Relaxed structures from a DFT study of the ligand transfer Cl* + HCOOH → HCOO* + HCl, which hands HCOO to a top Hf atom (originally bonded to 4 O and 3 Cl) on chlorinated monoclinic HfO2(-111), with 9.2 Cl per nm²

They can include metastable forms and reference structures, such as a clean host or a free molecule. Learned potentials proposed many of the starting structures, and made any amorphous part.

A slab (CCl24H2Hf36O62), relaxed in r2SCAN+rVV10 with the first 42 atoms held:
125
Lattice="11.8704 0 0 -4.9449 11.0328 0 0 0 27.5" pbc="T T F"
Cl 4.511 2.11 6
Cl -1.092 5.788 6.001
Cl 5.171 9.465 6
Cl -0.351 2.509 6.469
Cl 5.913 6.187 6.468
Cl 0.31 9.863 6.469
Cl 7.944 3.608 6.684
Cl 2.34 7.286 6.684
Cl -3.265 10.963 6.684
Cl 7.888 0.628 6.99
Cl 2.283 4.305 6.99
Cl -3.322 7.982 6.99
O 10.39 0.469 8.192
Hf 9.594 2.335 8.177
O 4.785 4.146 8.191
Hf 3.989 6.012 8.177
O -0.821 7.824 8.192
Hf -1.616 9.69 8.177
Hf 3.752 2.41 8.281
Hf -1.853 6.087 8.281
Hf 4.413 9.765 8.281
O 4.139 0.48 8.472
O -1.466 4.158 8.473
O 4.799 7.835 8.473
Hf 6.124 0.074 8.667
Hf 0.519 3.752 8.666
Hf 6.784 7.429 8.666
O 1.78 2.051 8.759
O 8.045 5.729 8.76
O 2.44 9.406 8.759
Hf 0.452 0.42 8.874
Hf 6.717 4.098 8.874
Hf 1.112 7.775 8.874
O 5.896 2.092 9.122
O 0.29 5.77 9.121
O 6.556 9.447 9.121
O -0.585 2.196 9.509
O 5.681 5.873 9.509
O 0.076 9.551 9.509
O 8.383 2.891 9.671
O 2.777 6.569 9.671
O -2.828 10.246 9.671
O 3.767 2.921 10.386
O -1.844 6.608 10.37
O 4.42 10.272 10.392
O 6.634 0.186 10.747
O 1.014 3.864 10.739
O 7.276 7.551 10.752
O 0.228 0.294 10.981
O 6.49 3.964 10.992
O 0.891 7.65 10.985
Hf 5.452 2.031 11.28
Hf -0.169 5.708 11.269
Hf 6.102 9.39 11.278
O 4.203 0.413 11.437
O -1.421 4.085 11.438
O 4.855 7.763 11.46
Hf -0.28 2.314 11.619
Hf 0.395 9.668 11.633
Hf -2.672 10.85 11.65
Hf 8.523 3.475 11.662
Hf 5.978 6.009 11.665
Hf 2.923 7.163 11.68
O 9.668 1.687 11.823
O -1.532 9.053 11.835
O 4.065 5.364 11.86
Hf 8.431 0.05 11.99
Hf 2.816 3.738 11.959
Hf -2.779 7.423 11.955
O 1.758 1.831 12.279
O 8.004 5.51 12.276
O 2.424 9.168 12.312
O 7.239 1.893 12.523
O 1.627 5.588 12.478
O -3.958 9.286 12.486
O 4.503 2.838 12.888
O -1.13 6.495 12.859
O 5.16 10.186 12.887
O -0.112 2.917 13.631
O 0.551 10.277 13.641
O 8.839 3.579 13.742
O 6.086 6.552 13.742
O -2.332 10.984 13.733
O 3.256 7.246 13.772
O 2.403 3.7 14.115
O -3.22 7.372 14.107
O 3.043 11.007 14.167
Hf 1.549 1.696 14.401
Hf 7.802 5.368 14.381
O 0.821 7.434 14.41
Hf 2.218 9.008 14.437
O 0.226 0.082 14.463
O 6.473 3.731 14.501
Hf 2.105 5.718 14.525
Hf -3.448 9.402 14.513
Hf 7.741 2.006 14.568
O 9.727 1.6 14.779
O -1.482 8.996 14.805
Hf 4.503 3.38 14.954
O 4.074 5.309 15.012
Hf -1.125 7.052 14.954
Hf 5.184 10.704 14.981
Hf -1.371 3.443 15.117
O -2.169 5.309 15.116
Hf -0.688 10.827 15.128
O 3.449 1.667 15.166
O 4.148 8.954 15.171
Hf 4.906 7.1 15.384
Cl 0.34 5.082 16.177
Cl 6.769 8.849 16.199
Cl 5.985 1.501 16.259
Cl 0.316 2.146 16.591
Cl 6.826 5.798 16.615
Cl 0.95 9.582 16.604
Cl 2.579 6.993 16.684
Cl 8.65 3.172 16.834
Cl -2.585 10.625 16.813
Cl -1.704 7.342 17.292
Cl 4.529 10.995 17.303
Cl 3.868 3.649 17.392
O 4.976 7.544 17.66
H 4.424 5.312 18.471
C 4.879 7.156 18.817
O 4.6 5.956 19.214
H 5.027 7.853 19.646

A slab (CCl24H2Hf36O62), relaxed in r2SCAN+rVV10 with the first 42 atoms held:
125
Lattice="11.8704 0 0 -4.9449 11.0328 0 0 0 27.5" pbc="T T F"
Cl 4.511 2.11 6
Cl -1.092 5.788 6.001
Cl 5.171 9.465 6
Cl -0.351 2.509 6.469
Cl 5.913 6.187 6.468
Cl 0.31 9.863 6.469
Cl 7.944 3.608 6.684
Cl 2.34 7.286 6.684
Cl -3.265 10.963 6.684
Cl 7.888 0.628 6.99
Cl 2.283 4.305 6.99
Cl -3.322 7.982 6.99
O 10.39 0.469 8.192
Hf 9.594 2.335 8.177
O 4.785 4.146 8.191
Hf 3.989 6.012 8.177
O -0.821 7.824 8.192
Hf -1.616 9.69 8.177
Hf 3.752 2.41 8.281
Hf -1.853 6.087 8.281
Hf 4.413 9.765 8.281
O 4.139 0.48 8.472
O -1.466 4.158 8.473
O 4.799 7.835 8.473
Hf 6.124 0.074 8.667
Hf 0.519 3.752 8.666
Hf 6.784 7.429 8.666
O 1.78 2.051 8.759
O 8.045 5.729 8.76
O 2.44 9.406 8.759
Hf 0.452 0.42 8.874
Hf 6.717 4.098 8.874
Hf 1.112 7.775 8.874
O 5.896 2.092 9.122
O 0.29 5.77 9.121
O 6.556 9.447 9.121
O -0.585 2.196 9.509
O 5.681 5.873 9.509
O 0.076 9.551 9.509
O 8.383 2.891 9.671
O 2.777 6.569 9.671
O -2.828 10.246 9.671
O 3.764 2.924 10.385
O -1.843 6.605 10.371
O 4.422 10.273 10.392
O 6.633 0.187 10.747
O 1.013 3.864 10.741
O 7.277 7.551 10.75
O 0.228 0.293 10.981
O 6.491 3.967 10.992
O 0.891 7.649 10.985
Hf 5.444 2.037 11.285
Hf -0.166 5.706 11.269
Hf 6.108 9.386 11.271
O 4.202 0.411 11.435
O -1.422 4.084 11.44
O 4.857 7.767 11.458
Hf -0.279 2.314 11.62
Hf 0.394 9.667 11.631
Hf -2.672 10.85 11.65
Hf 8.523 3.475 11.662
Hf 5.978 6.01 11.668
Hf 2.925 7.163 11.679
O 9.667 1.684 11.83
O -1.532 9.052 11.836
O 4.067 5.369 11.856
Hf 8.421 0.052 11.979
Hf 2.824 3.737 11.968
Hf -2.778 7.42 11.955
O 1.756 1.83 12.281
O 8.005 5.508 12.279
O 2.425 9.171 12.305
O 7.237 1.895 12.521
O 1.631 5.588 12.479
O -3.959 9.283 12.485
O 4.501 2.841 12.887
O -1.128 6.495 12.859
O 5.161 10.185 12.887
O -0.123 2.905 13.636
O 0.555 10.276 13.64
O 8.842 3.571 13.745
O 6.09 6.564 13.742
O -2.33 10.979 13.731
O 3.255 7.26 13.77
O 2.393 3.695 14.125
O -3.217 7.373 14.109
O 3.049 11.008 14.157
Hf 1.555 1.697 14.402
Hf 7.799 5.367 14.386
O 0.822 7.434 14.409
Hf 2.217 9.007 14.433
O 0.225 0.08 14.451
O 6.473 3.73 14.514
Hf 2.107 5.717 14.525
Hf -3.44 9.4 14.51
Hf 7.734 2.01 14.564
O 9.717 1.591 14.823
O -1.477 8.994 14.806
Hf 5.187 10.696 14.935
Hf 4.501 3.386 15.001
O 4.08 5.319 14.961
Hf -1.123 7.049 14.953
Hf -1.372 3.441 15.125
O -2.169 5.307 15.112
Hf -0.681 10.824 15.127
O 3.458 1.658 15.151
O 4.143 8.963 15.189
Hf 4.902 7.096 15.391
Cl 0.337 5.082 16.178
Cl 6.765 8.874 16.2
Cl 5.999 1.477 16.262
Cl 0.321 2.144 16.594
Cl 6.831 5.82 16.61
Cl 0.953 9.565 16.605
Cl 2.591 6.968 16.684
Cl 8.644 3.188 16.843
Cl -2.583 10.628 16.81
Cl -1.711 7.341 17.291
Cl 4.525 11.022 17.341
Cl 3.916 3.683 17.362
O 4.949 7.538 17.628
H 4.823 9.571 18.735
C 5.061 7.703 18.833
O 4.984 8.857 19.419
H 5.234 6.872 19.522

A slab (CCl24H2Hf36O62), relaxed in r2SCAN+rVV10 with the first 42 atoms held:
125
Lattice="11.8704 0 0 -4.9449 11.0328 0 0 0 27.5" pbc="T T F"
Cl 4.511 2.11 6
Cl -1.092 5.788 6.001
Cl 5.171 9.465 6
Cl -0.351 2.509 6.469
Cl 5.913 6.187 6.468
Cl 0.31 9.863 6.469
Cl 7.944 3.608 6.684
Cl 2.34 7.286 6.684
Cl -3.265 10.963 6.684
Cl 7.888 0.628 6.99
Cl 2.283 4.305 6.99
Cl -3.322 7.982 6.99
O 10.39 0.469 8.192
Hf 9.594 2.335 8.177
O 4.785 4.146 8.191
Hf 3.989 6.012 8.177
O -0.821 7.824 8.192
Hf -1.616 9.69 8.177
Hf 3.752 2.41 8.281
Hf -1.853 6.087 8.281
Hf 4.413 9.765 8.281
O 4.139 0.48 8.472
O -1.466 4.158 8.473
O 4.799 7.835 8.473
Hf 6.124 0.074 8.667
Hf 0.519 3.752 8.666
Hf 6.784 7.429 8.666
O 1.78 2.051 8.759
O 8.045 5.729 8.76
O 2.44 9.406 8.759
Hf 0.452 0.42 8.874
Hf 6.717 4.098 8.874
Hf 1.112 7.775 8.874
O 5.896 2.092 9.122
O 0.29 5.77 9.121
O 6.556 9.447 9.121
O -0.585 2.196 9.509
O 5.681 5.873 9.509
O 0.076 9.551 9.509
O 8.383 2.891 9.671
O 2.777 6.569 9.671
O -2.828 10.246 9.671
O 3.759 2.923 10.387
O -1.845 6.599 10.386
O 4.422 10.276 10.39
O 6.626 0.189 10.747
O 1.017 3.867 10.747
O 7.284 7.547 10.747
O 0.229 0.289 10.985
O 6.494 3.967 10.986
O 0.89 7.645 10.985
Hf 5.437 2.034 11.283
Hf -0.165 5.709 11.282
Hf 6.102 9.385 11.279
O 4.194 0.409 11.448
O -1.415 4.086 11.449
O 4.853 7.766 11.449
Hf -0.274 2.315 11.622
Hf 5.99 5.996 11.629
Hf 0.388 9.669 11.624
Hf 8.527 3.477 11.667
Hf 2.923 7.156 11.669
Hf -2.681 10.835 11.665
O 9.671 1.688 11.832
O 4.068 5.37 11.83
O -1.537 9.047 11.83
Hf 8.424 0.06 11.977
Hf 2.824 3.741 11.981
Hf -2.78 7.416 11.978
O 1.755 1.822 12.293
O 8.016 5.499 12.294
O 2.416 9.175 12.296
O 7.238 1.905 12.516
O 1.635 5.588 12.51
O -3.97 9.266 12.511
O 4.496 2.843 12.883
O -1.111 6.517 12.879
O 5.157 10.191 12.887
O -0.125 2.904 13.642
O 0.542 10.262 13.643
O 8.846 3.58 13.75
O 6.132 6.588 13.653
O -2.359 10.946 13.747
O 3.247 7.268 13.753
O 2.372 3.681 14.144
O -3.232 7.359 14.139
O 3.037 11.029 14.144
Hf 1.552 1.682 14.409
Hf 7.808 5.358 14.412
Hf 2.21 9.026 14.417
O 0.211 0.066 14.489
O 6.474 3.731 14.504
O 0.861 7.416 14.491
Hf 7.732 2.02 14.568
Hf 2.128 5.705 14.57
Hf -3.473 9.38 14.561
O 9.716 1.614 14.824
O 4.115 5.301 14.815
O -1.491 8.98 14.808
Hf 4.502 3.372 14.994
Hf -1.108 7.047 14.985
Hf 5.168 10.715 14.961
O 3.466 1.632 15.118
Hf -1.356 3.444 15.135
O -2.147 5.307 15.109
O 4.122 8.984 15.147
Hf -0.69 10.801 15.135
Hf 4.914 7.117 15.177
Cl 6.657 8.845 16.249
Cl 5.991 1.464 16.265
Cl 0.368 5.134 16.251
Cl 0.315 2.162 16.604
Cl 6.614 5.854 16.595
Cl 0.97 9.522 16.607
Cl 8.592 3.262 16.813
Cl 2.92 6.918 16.774
Cl -2.616 10.617 16.809
Cl 9.375 0.021 17.297
Cl 3.804 3.669 17.293
Cl -1.815 7.342 17.285
O 5.234 7.635 18.656
H 5.003 9.923 19.085
C 5.351 8.186 19.723
O 5.225 9.488 19.937
H 5.58 7.663 20.661

A slab (CCl23HHf36O62), relaxed in r2SCAN+rVV10 with the first 42 atoms held:
123
Lattice="11.8704 0 0 -4.9449 11.0328 0 0 0 27.5" pbc="T T F"
Cl 4.511 2.11 6
Cl -1.092 5.788 6.001
Cl 5.171 9.465 6
Cl -0.351 2.509 6.469
Cl 5.913 6.187 6.468
Cl 0.31 9.863 6.469
Cl 7.944 3.608 6.684
Cl 2.34 7.286 6.684
Cl -3.265 10.963 6.684
Cl 7.888 0.628 6.99
Cl 2.283 4.305 6.99
Cl -3.322 7.982 6.99
O 10.39 0.469 8.192
Hf 9.594 2.335 8.177
O 4.785 4.146 8.191
Hf 3.989 6.012 8.177
O -0.821 7.824 8.192
Hf -1.616 9.69 8.177
Hf 3.752 2.41 8.281
Hf -1.853 6.087 8.281
Hf 4.413 9.765 8.281
O 4.139 0.48 8.472
O -1.466 4.158 8.473
O 4.799 7.835 8.473
Hf 6.124 0.074 8.667
Hf 0.519 3.752 8.666
Hf 6.784 7.429 8.666
O 1.78 2.051 8.759
O 8.045 5.729 8.76
O 2.44 9.406 8.759
Hf 0.452 0.42 8.874
Hf 6.717 4.098 8.874
Hf 1.112 7.775 8.874
O 5.896 2.092 9.122
O 0.29 5.77 9.121
O 6.556 9.447 9.121
O -0.585 2.196 9.509
O 5.681 5.873 9.509
O 0.076 9.551 9.509
O 8.383 2.891 9.671
O 2.777 6.569 9.671
O -2.828 10.246 9.671
O 3.758 2.921 10.39
O -1.845 6.596 10.391
O 4.424 10.279 10.392
O 6.624 0.195 10.745
O 1.019 3.868 10.75
O 7.287 7.545 10.748
O 0.227 0.286 10.988
O 6.497 3.965 10.986
O 0.887 7.644 10.984
Hf 5.436 2.033 11.28
Hf -0.163 5.71 11.288
Hf 6.099 9.382 11.288
O 4.189 0.41 11.448
O 4.852 7.763 11.441
O -1.413 4.085 11.455
Hf -0.271 2.314 11.623
Hf 5.992 5.993 11.621
Hf 0.384 9.674 11.618
Hf 8.529 3.473 11.669
Hf 2.92 7.152 11.661
Hf -2.685 10.833 11.669
O 9.674 1.685 11.835
O 4.068 5.368 11.807
O -1.539 9.048 11.83
Hf 8.428 0.06 11.98
Hf 2.82 3.747 11.986
Hf -2.778 7.416 11.984
O 1.753 1.818 12.297
O 8.024 5.491 12.301
O 2.408 9.183 12.281
O 7.237 1.904 12.52
O 1.64 5.591 12.52
O -3.971 9.265 12.52
O 4.493 2.84 12.883
O -1.102 6.525 12.886
O 5.143 10.168 12.901
O -0.131 2.892 13.644
O 6.155 6.603 13.63
O 0.535 10.272 13.641
O 3.244 7.288 13.733
O 8.847 3.577 13.754
O -2.365 10.943 13.756
O 2.358 3.674 14.146
O -3.229 7.356 14.146
O 7.98 -0.001 14.151
Hf 1.544 1.677 14.416
Hf 7.813 5.356 14.41
Hf 2.205 9.038 14.393
O 0.2 0.051 14.519
O 6.478 3.734 14.503
O 0.88 7.416 14.522
Hf 7.733 2.023 14.576
Hf 2.14 5.704 14.598
Hf -3.474 9.376 14.574
O 4.139 5.287 14.693
O 9.715 1.615 14.835
O -1.485 8.979 14.81
Hf 4.499 3.369 14.969
Hf -1.099 7.043 14.999
Hf 5.147 10.712 15.003
O 3.462 1.629 15.127
Hf -1.35 3.442 15.14
O -2.141 5.304 15.105
Hf 4.891 7.116 15.109
Hf -0.692 10.798 15.142
O 4.077 8.977 15.208
Cl 5.973 1.486 16.284
Cl 0.377 5.155 16.26
O 3.075 6.791 16.323
Cl 6.639 8.802 16.251
Cl 0.321 2.175 16.61
Cl 6.511 5.83 16.609
Cl 1.014 9.516 16.601
Cl 8.581 3.277 16.81
Cl -2.62 10.608 16.815
Cl 3.693 3.779 17.233
Cl -1.867 7.34 17.272
Cl 4.484 11.028 17.319
C 2.869 7.023 17.644
H 3.772 7.429 18.13
O 1.84 6.826 18.208
